Relaxed structures from a DFT study of the aqueous cleavage of the Si-N bond of Si(OH)3-NH2 (a cluster model of silicon nitride) by water (helped by acetic acid); 3 further explicit waters

They can include metastable forms and fragments. Learned potentials proposed many of the starting structures.

The reactants' complex (2 C, 17 H, 1 N, 9 O and 1 Si atoms, singlet), relaxed in B3LYP-D4 in a continuum of water:
30
pbc="F F F"
O 0.921 0.045 -0.069
Si 0.261 -0.87 1.098
O 0.083 -2.413 0.678
O 1.011 -0.734 2.518
N -1.417 -0.188 1.327
O 1.523 1.817 3.136
C -0.102 -2.258 -4.177
C 0.062 -1.917 -2.711
O 0.16 -2.852 -1.87
O 0.082 -0.678 -2.401
O 2.407 2.275 0.623
O -1.186 2.24 2.779
O -2.377 0.154 -1.342
H 0.634 -0.204 -1.017
H 0.114 -2.606 -0.323
H 1.244 0.175 2.855
H -1.881 -0.037 0.4
H -1.399 0.738 1.821
H 2.106 2.103 3.855
H 1.944 2.114 2.286
H -0.077 -3.341 -4.349
H -1.061 -1.85 -4.534
H 0.695 -1.769 -4.759
H -2.026 -0.806 1.877
H 1.881 1.526 0.258
H 2.039 3.069 0.208
H -0.222 2.22 2.98
H -1.316 3.041 2.249
H -2.548 1.082 -1.565
H -1.555 -0.075 -1.83

The products' complex (2 C, 17 H, 1 N, 9 O and 1 Si atoms, singlet), relaxed in B3LYP-D4 in a continuum of water:
30
pbc="F F F"
O 1.567 0.104 -1.795
Si 1.338 -1.393 -1.162
O 1.699 -2.359 -2.435
O 2.322 -1.674 0.105
N -1.989 0.34 -1.775
O -0.219 -1.624 -0.704
C -0.24 -0.328 4.004
C 0.146 -0.902 2.657
O 1.283 -1.423 2.507
O -0.721 -0.821 1.723
O -1.396 1.589 0.722
O -0.105 1.099 -3.773
O 1.146 2.145 -0.139
H 1.452 0.873 -1.165
H 1.631 -3.317 -2.316
H 1.917 -1.615 1.025
H -2.957 0.158 -2.056
H -1.449 0.754 -2.566
H -0.422 -1.372 0.257
H -1.513 -0.54 -1.493
H -0.46 0.746 3.886
H -1.163 -0.811 4.359
H 0.557 -0.459 4.746
H -1.244 0.743 1.215
H -1.962 0.972 -0.951
H -1.882 2.172 1.324
H 0.099 2.038 -3.895
H 0.593 0.761 -3.165
H 1.736 2.128 0.63
H 0.236 2.016 0.229

An intermediate (2 C, 17 H, 1 N, 9 O and 1 Si atoms, singlet), relaxed in B3LYP-D4 in a continuum of water:
30
pbc="F F F"
O -3.007 0.466 -1.472
Si -1.728 1.059 -0.582
O -1.85 1.251 1.049
O -0.401 1.635 -1.384
N -2.532 2.818 -0.792
O -0.134 -1.738 -2.616
C 1.53 -1.117 3.573
C 0.476 -0.786 2.54
O 0.764 -1.042 1.318
O -0.62 -0.282 2.888
O 1.79 0.105 -2.126
O -1.042 -0.663 -0.39
O 3.119 -0.755 0.068
H -3.062 -0.496 -1.553
H -1.438 0.601 1.678
H 0.361 1.045 -1.581
H -3.465 2.869 -0.373
H -1.967 3.547 -0.346
H 0.672 -1.165 -2.593
H 0.19 -2.647 -2.517
H 2.45 -0.556 3.343
H 1.779 -2.188 3.514
H 1.193 -0.869 4.588
H -2.634 3.082 -1.776
H 2.358 -0.202 -1.37
H 2.387 0.53 -2.76
H -0.752 -1.138 -1.228
H -0.296 -0.815 0.326
H 3.549 -1.616 -0.044
H 2.311 -0.935 0.617

An intermediate (2 C, 17 H, 1 N, 9 O and 1 Si atoms, singlet), relaxed in B3LYP-D4 in a continuum of water:
30
pbc="F F F"
O -2.896 0.992 -1.473
Si -1.44 1.322 -0.695
O -1.436 1.761 0.911
O -0.099 1.618 -1.643
N -1.903 3.227 -1.048
O -0.454 -1.867 -2.591
C 1.082 -1.521 3.677
C 0.213 -0.882 2.634
O 0.432 -1.316 1.408
O -0.637 -0.027 2.886
O 1.795 -0.371 -2.179
O -1.083 -0.364 -0.343
O 2.926 -1.318 0.113
H -3.133 0.054 -1.469
H -1.209 1.063 1.563
H 0.542 0.885 -1.771
H -2.777 3.501 -0.592
H -1.177 3.86 -0.704
H 0.437 -1.444 -2.557
H -0.296 -2.807 -2.413
H 2.14 -1.391 3.402
H 0.88 -2.604 3.702
H 0.891 -1.082 4.663
H -2.015 3.416 -2.047
H 2.284 -0.694 -1.379
H 2.47 -0.164 -2.843
H -0.951 -0.946 -1.127
H -0.212 -0.879 0.695
H 3.504 -0.672 0.548
H 2.12 -1.35 0.671
